Relaxed structures from a DFT study of O2 adsorbed on Ru(0001) precovered with 5.9 C2H5 per nm²

They can include metastable forms and reference structures, such as a clean host or a free molecule. Learned potentials proposed many of the starting structures, and made any amorphous part.

A slab (C12H30O2Ru64), relaxed in rev-vdW-DF2 with the first 32 atoms held:
108
Lattice="10.8425 0 0 -5.4212 9.3898 0 0 0 25" pbc="T T F"
Ru 0 1.565 6
Ru 2.711 1.565 6
Ru 5.421 1.565 6
Ru 8.132 1.565 6
Ru -1.355 3.912 6
Ru 1.355 3.912 6
Ru 4.066 3.912 6
Ru 6.777 3.912 6
Ru -2.711 6.26 6
Ru 0 6.26 6
Ru 2.711 6.26 6
Ru 5.421 6.26 6
Ru -4.066 8.607 6
Ru -1.355 8.607 6
Ru 1.355 8.607 6
Ru 4.066 8.607 6
Ru 1.355 0.783 8.138
Ru 4.066 0.783 8.138
Ru 6.777 0.783 8.138
Ru 9.487 0.783 8.138
Ru 0 3.13 8.138
Ru 2.711 3.13 8.138
Ru 5.421 3.13 8.138
Ru 8.132 3.13 8.138
Ru -1.355 5.477 8.138
Ru 1.355 5.477 8.138
Ru 4.066 5.477 8.138
Ru 6.777 5.477 8.138
Ru -2.711 7.825 8.138
Ru 0 7.825 8.138
Ru 2.711 7.825 8.138
Ru 5.421 7.825 8.138
Ru 2.701 1.569 10.236
Ru 5.446 1.56 10.242
Ru -4.051 8.591 10.25
Ru 8.131 1.549 10.261
Ru 0.01 1.58 10.263
Ru -1.348 3.906 10.26
Ru 1.369 3.906 10.256
Ru 4.068 3.901 10.28
Ru 6.772 3.923 10.286
Ru -2.728 6.255 10.261
Ru 0.007 6.261 10.252
Ru 2.704 6.266 10.287
Ru 5.431 6.258 10.292
Ru -1.354 8.6 10.256
Ru 1.377 8.603 10.261
Ru 4.064 8.597 10.284
Ru 1.371 0.796 12.3
Ru 4.08 0.815 12.29
Ru 9.47 0.767 12.306
Ru 5.432 3.103 12.325
Ru 8.165 3.135 12.326
Ru 4.065 5.44 12.331
Ru -1.34 5.503 12.301
Ru -0.023 7.831 12.324
Ru 5.442 7.838 12.322
Ru 6.73 0.791 12.368
Ru -0.073 3.087 12.364
Ru 2.688 3.195 12.357
Ru 1.282 5.463 12.361
Ru 6.79 5.451 12.412
Ru 2.743 7.825 12.401
Ru -2.755 7.883 12.365
C 5.5 1.393 14.046
O -0.21 5.782 14.042
H 1.356 0.48 14.144
H 4.361 1.084 14.095
C -3.775 8.736 14.088
H 5.421 2.539 14.189
C -1.18 2.917 14.222
H 8.539 3.193 14.227
C 2.797 4.324 14.203
O -0.265 7.245 14.205
H 3.742 4.96 14.295
H 6.063 8.242 14.279
H 1.981 5.052 14.405
H 9.499 0.705 14.482
C 7.033 5.444 14.587
C 2.736 7.781 14.577
H -0.774 3.784 14.774
H -2.727 5.56 14.761
H 6.57 6.405 14.836
H 1.886 7.113 14.774
H 2.37 8.789 14.802
C 9.783 1.635 15.038
H 4.444 6.55 15.263
C 5.946 0.894 15.431
H -0.026 1.485 15.383
H 3.576 2.619 15.38
C 2.789 3.383 15.419
H 6.953 3.417 15.436
C -2.958 8.587 15.385
H -2.172 9.353 15.422
H 1.821 2.862 15.473
H 5.398 4.271 15.469
C 3.885 7.459 15.526
H -2.46 7.612 15.455
H 0.425 9.191 15.484
H 6.992 1.159 15.63
C 6.487 4.404 15.555
H 4.616 8.279 15.597
H 9.126 1.642 15.927
H 5.332 1.34 16.236
H -3.602 8.717 16.274
H 2.918 3.955 16.356
H 3.491 7.307 16.55
H 6.687 4.724 16.596

A slab (C12H30O2Ru64), relaxed in rev-vdW-DF2 with the first 32 atoms held:
108
Lattice="10.8425 0 0 -5.4212 9.3898 0 0 0 25" pbc="T T F"
Ru 0 1.565 6
Ru 2.711 1.565 6
Ru 5.421 1.565 6
Ru 8.132 1.565 6
Ru -1.355 3.912 6
Ru 1.355 3.912 6
Ru 4.066 3.912 6
Ru 6.777 3.912 6
Ru -2.711 6.26 6
Ru 0 6.26 6
Ru 2.711 6.26 6
Ru 5.421 6.26 6
Ru -4.066 8.607 6
Ru -1.355 8.607 6
Ru 1.355 8.607 6
Ru 4.066 8.607 6
Ru 1.355 0.783 8.138
Ru 4.066 0.783 8.138
Ru 6.777 0.783 8.138
Ru 9.487 0.783 8.138
Ru 0 3.13 8.138
Ru 2.711 3.13 8.138
Ru 5.421 3.13 8.138
Ru 8.132 3.13 8.138
Ru -1.355 5.477 8.138
Ru 1.355 5.477 8.138
Ru 4.066 5.477 8.138
Ru 6.777 5.477 8.138
Ru -2.711 7.825 8.138
Ru 0 7.825 8.138
Ru 2.711 7.825 8.138
Ru 5.421 7.825 8.138
Ru 5.423 1.562 10.214
Ru 1.344 3.904 10.246
Ru 2.731 6.261 10.245
Ru 0.001 1.583 10.3
Ru 2.715 1.561 10.27
Ru 8.128 1.56 10.276
Ru -1.327 3.913 10.287
Ru 4.076 3.917 10.27
Ru 6.764 3.894 10.26
Ru -2.693 6.252 10.257
Ru 0 6.276 10.253
Ru 5.413 6.274 10.261
Ru -4.085 8.594 10.267
Ru -1.325 8.594 10.253
Ru 1.323 8.608 10.272
Ru 4.093 8.592 10.267
Ru 1.378 0.777 12.318
Ru 9.457 0.766 12.309
Ru 5.413 3.047 12.3
Ru 2.758 3.133 12.332
Ru 8.086 3.107 12.323
Ru 1.299 5.42 12.297
Ru 6.777 5.456 12.275
Ru -2.702 7.825 12.304
Ru 2.697 7.802 12.297
Ru 4.013 0.738 12.356
Ru 6.827 0.76 12.368
Ru 4.009 5.399 12.358
Ru 5.397 7.776 12.415
Ru -1.452 5.386 12.48
Ru -0.01 7.826 12.528
Ru 0.022 3.057 12.628
O 0.072 4.794 13.694
C 2.867 0.043 14.055
C 7.947 0.103 14.083
C -2.757 4.81 14.111
H 6.966 5.11 14.13
H 9.048 0.398 14.18
H 1.819 0.51 14.189
H 2.776 3.5 14.219
C 3.502 4.402 14.234
H -2.8 8.297 14.158
H 2.569 8.358 14.243
H 8.002 3.673 14.262
O 0.103 7.616 14.256
C 5.329 7.424 14.592
H -0.193 1.277 14.722
C -0.178 2.369 14.697
H 5.324 3.217 14.655
H 6.176 6.736 14.727
H 4.419 6.816 14.715
H 2.853 5.132 14.75
H -1.19 2.712 14.959
C 4.655 3.967 15.138
C 3.576 0.328 15.387
C 7.309 0.652 15.368
H 3.94 1.361 15.44
H 7.322 1.752 15.371
H 5.274 4.826 15.432
C -2.235 5.365 15.444
H -2.23 6.465 15.424
H 6.271 0.315 15.451
H -0.991 9.033 15.479
H 1.803 2.401 15.63
H -1.2 5.044 15.615
C 0.812 2.863 15.743
H 0.937 3.955 15.727
C 5.382 8.422 15.746
H -4.581 9.078 15.726
H 4.493 9.063 15.815
H 4.283 3.493 16.067
H 2.903 0.152 16.245
H 7.852 0.301 16.264
H -2.862 5.029 16.288
H 5.432 7.863 16.7
H 0.446 2.585 16.75

A slab (C12H30O2Ru64), relaxed in rev-vdW-DF2 with the first 32 atoms held:
108
Lattice="10.8425 0 0 -5.4212 9.3898 0 0 0 25" pbc="T T F"
Ru 0 1.565 6
Ru 2.711 1.565 6
Ru 5.421 1.565 6
Ru 8.132 1.565 6
Ru -1.355 3.912 6
Ru 1.355 3.912 6
Ru 4.066 3.912 6
Ru 6.777 3.912 6
Ru -2.711 6.26 6
Ru 0 6.26 6
Ru 2.711 6.26 6
Ru 5.421 6.26 6
Ru -4.066 8.607 6
Ru -1.355 8.607 6
Ru 1.355 8.607 6
Ru 4.066 8.607 6
Ru 1.355 0.783 8.138
Ru 4.066 0.783 8.138
Ru 6.777 0.783 8.138
Ru 9.487 0.783 8.138
Ru 0 3.13 8.138
Ru 2.711 3.13 8.138
Ru 5.421 3.13 8.138
Ru 8.132 3.13 8.138
Ru -1.355 5.477 8.138
Ru 1.355 5.477 8.138
Ru 4.066 5.477 8.138
Ru 6.777 5.477 8.138
Ru -2.711 7.825 8.138
Ru 0 7.825 8.138
Ru 2.711 7.825 8.138
Ru 5.421 7.825 8.138
Ru 8.137 1.56 10.23
Ru -1.355 8.606 10.226
Ru 2.729 1.546 10.29
Ru 5.42 1.536 10.272
Ru -0.009 1.575 10.262
Ru -1.324 3.896 10.277
Ru 1.363 3.898 10.29
Ru 4.068 3.919 10.281
Ru 6.787 3.913 10.256
Ru 2.742 6.248 10.256
Ru 5.412 6.248 10.278
Ru -2.699 6.282 10.259
Ru -0.002 6.264 10.264
Ru -4.038 8.6 10.261
Ru 1.345 8.605 10.254
Ru 4.059 8.615 10.258
Ru 1.325 0.772 12.326
Ru 9.548 0.758 12.343
Ru 2.725 3.075 12.339
Ru 5.491 3.136 12.307
Ru 8.103 3.109 12.32
Ru -1.372 5.49 12.311
Ru 1.365 5.494 12.3
Ru 6.796 5.52 12.31
Ru 2.693 7.821 12.306
Ru 5.401 7.846 12.303
Ru 4.042 0.807 12.392
Ru 6.802 0.805 12.37
Ru 0 3.174 12.412
Ru 4.097 5.473 12.405
Ru -2.683 7.793 12.383
Ru 0.065 7.796 12.361
C 1.276 7.159 14.05
C 10.612 0.049 14.081
O 6.94 2.852 14.051
C -2.838 6.441 14.109
H 2.375 7.558 14.128
C 3.788 1.929 14.218
H 2.965 2.744 14.22
H 7.123 5.683 14.189
H 1.452 6.026 14.194
H 5.392 8.303 14.18
H 0.811 0.486 14.274
O 6.876 1.369 14.258
H -1.953 5.753 14.27
H 4.708 2.487 14.455
C -0.279 3.675 14.526
H -0.394 4.77 14.623
C 4.195 5.202 14.573
H 4.981 4.451 14.749
H -1.274 3.258 14.752
H 3.236 4.697 14.767
C 9.777 0.371 15.332
H 3.363 9.3 15.267
H 2.54 0.531 15.378
H 9.61 1.448 15.433
C -2.947 7.209 15.435
C 0.721 7.609 15.408
H -3.808 7.888 15.446
H 0.605 8.701 15.428
C 3.467 1.11 15.468
H 0.999 2.184 15.526
H 1.664 3.825 15.523
H 5.367 6.768 15.548
H 3.635 7.121 15.506
C 0.731 3.245 15.586
C 4.371 6.312 15.597
H -0.25 7.138 15.601
H -2.056 7.821 15.595
H 4.29 0.412 15.665
H 10.277 0.009 16.25
H 1.399 7.317 16.231
H -3.051 6.513 16.288
H 3.376 1.77 16.35
H 0.316 3.416 16.598
H 4.264 5.898 16.618

A slab (C12H30O2Ru64), relaxed in rev-vdW-DF2 with the first 32 atoms held:
108
Lattice="10.8425 0 0 -5.4212 9.3898 0 0 0 25" pbc="T T F"
Ru 0 1.565 6
Ru 2.711 1.565 6
Ru 5.421 1.565 6
Ru 8.132 1.565 6
Ru -1.355 3.912 6
Ru 1.355 3.912 6
Ru 4.066 3.912 6
Ru 6.777 3.912 6
Ru -2.711 6.26 6
Ru 0 6.26 6
Ru 2.711 6.26 6
Ru 5.421 6.26 6
Ru -4.066 8.607 6
Ru -1.355 8.607 6
Ru 1.355 8.607 6
Ru 4.066 8.607 6
Ru 1.355 0.783 8.138
Ru 4.066 0.783 8.138
Ru 6.777 0.783 8.138
Ru 9.487 0.783 8.138
Ru 0 3.13 8.138
Ru 2.711 3.13 8.138
Ru 5.421 3.13 8.138
Ru 8.132 3.13 8.138
Ru -1.355 5.477 8.138
Ru 1.355 5.477 8.138
Ru 4.066 5.477 8.138
Ru 6.777 5.477 8.138
Ru -2.711 7.825 8.138
Ru 0 7.825 8.138
Ru 2.711 7.825 8.138
Ru 5.421 7.825 8.138
Ru -1.355 8.631 10.241
Ru 0.006 1.573 10.271
Ru 2.71 1.57 10.269
Ru 5.43 1.568 10.277
Ru 8.146 1.58 10.264
Ru -1.357 3.905 10.275
Ru 1.346 3.919 10.268
Ru 4.065 3.927 10.251
Ru 6.796 3.896 10.286
Ru -2.714 6.253 10.275
Ru 0.013 6.263 10.255
Ru 2.725 6.258 10.264
Ru 5.412 6.262 10.252
Ru -4.068 8.59 10.271
Ru 1.382 8.604 10.263
Ru 4.077 8.588 10.265
Ru 1.348 0.737 12.32
Ru 4.061 0.727 12.349
Ru 6.798 0.805 12.323
Ru 9.483 0.792 12.29
Ru 2.703 3.147 12.315
Ru 5.377 3.13 12.322
Ru -1.289 5.502 12.339
Ru 6.757 5.45 12.336
Ru -2.679 7.842 12.305
Ru 0.008 7.887 12.27
Ru -0.017 3.077 12.38
Ru 8.08 3.223 12.422
Ru 4.056 5.434 12.371
Ru 1.31 5.479 12.375
Ru 2.717 7.852 12.37
Ru 5.433 7.875 12.368
C 3.955 4.082 14.058
C -1.336 8.824 14.1
H 1.132 0.366 14.218
H 4.826 3.339 14.194
H 3.041 3.36 14.161
H 6.74 5.098 14.229
O -0.712 5.736 14.244
H -2.168 8.035 14.204
H -0.417 8.161 14.23
C -5.06 8.893 14.233
C 7.54 4.252 14.296
O 0.713 5.667 14.252
H 6.691 0.565 14.356
H 10.282 0.029 14.54
C -0.286 2.796 14.519
C 2.491 8.086 14.495
H -2.417 4.796 14.648
H -0.933 1.916 14.677
H -0.896 3.674 14.754
H 1.742 7.339 14.79
H 3.453 7.79 14.938
C 7.513 0.076 14.971
H 8.344 0.791 14.997
H 6.268 2.684 15.243
H -3.772 7.369 15.196
H 1.631 2.001 15.276
C 4.001 0.229 15.413
C 3.901 4.835 15.395
H 3.022 5.492 15.434
C -4.63 8.018 15.419
H 3.032 0.735 15.501
H 4.78 1.002 15.463
C 0.874 2.763 15.505
C 7.082 3.384 15.475
H 1.369 3.742 15.538
H 4.801 5.45 15.521
H 5.379 7.366 15.714
H 7.938 2.789 15.826
H 7.055 0.066 15.981
H 3.846 4.133 16.247
H 6.759 4.014 16.323
H -4.376 8.638 16.299
H -1.302 8.954 16.288
H 0.499 2.552 16.526
